Relaxed point defects in ZnGaAsS (R3m)

Each is one defect in a periodic cell, named by the atoms that it adds and removes. Nearby atoms may have rearranged, and its site needn't be the most stable one. Unless it was free, the lattice is the bulk crystal's, which may come from another functional.

One Zn vacancy (As16Ga16S16Zn15), relaxed in r2SCAN+rVV10:
63
Lattice="7.8159 -4.5125 -6.3613 0 9.025 -6.3613 15.6317 9.025 -6.3613" pbc="T T T"
Ga 21.483 12.403 -16.049
As 19.545 11.284 -15.108
Zn 11.681 4.468 -12.681
Zn 15.633 4.524 -12.687
Zn 19.587 4.469 -12.68
Zn 9.71 7.881 -12.681
Zn 13.671 7.893 -12.69
Zn 17.596 7.893 -12.69
Zn 11.734 11.277 -12.687
Zn 15.634 11.292 -12.69
Zn 13.664 14.729 -12.68
S 11.719 6.766 -11.934
S 15.633 6.779 -11.915
S 19.548 6.766 -11.934
S 13.688 10.149 -11.915
S 17.578 10.149 -11.914
S 15.633 13.546 -11.934
Ga 9.784 3.378 -9.69
Ga 7.818 6.784 -9.69
Ga 13.677 3.395 -9.602
Ga 17.59 3.395 -9.603
Ga 11.726 6.77 -9.606
Ga 19.542 6.77 -9.605
Ga 15.635 6.888 -9.572
Ga 9.779 10.147 -9.602
Ga 13.783 10.096 -9.572
Ga 17.483 10.094 -9.57
Ga 11.735 13.536 -9.603
Ga 15.634 13.538 -9.605
As 7.818 2.275 -8.78
As 15.634 2.261 -8.755
As 5.879 5.633 -8.78
As 9.757 5.633 -8.78
As 13.694 5.655 -8.756
As 17.573 5.654 -8.757
As 11.744 9.032 -8.756
As 9.775 12.409 -8.755
As 13.683 12.392 -8.757
As 11.721 2.259 -8.747
As 7.817 9.021 -8.747
As 15.632 9.025 -8.458
Zn 7.818 2.256 -6.359
Zn 5.863 5.642 -6.359
Zn 9.772 5.642 -6.359
Zn 5.925 -1.144 -6.319
Zn 3.899 2.251 -6.326
Zn 1.971 5.703 -6.319
S 7.818 -2.249 -5.588
S 5.86 1.141 -5.567
S 9.775 1.141 -5.566
S 3.918 4.505 -5.567
S 7.818 4.514 -5.565
S 11.716 4.505 -5.567
S 1.961 7.895 -5.588
S 5.876 7.894 -5.566
S 9.76 7.894 -5.567
S 13.674 7.895 -5.587
Ga 5.856 1.122 -3.242
Ga 3.9 4.51 -3.242
Ga 7.817 4.513 -3.238
As 3.891 0.007 -2.395
As 1.952 3.366 -2.395
As 5.861 3.384 -2.394
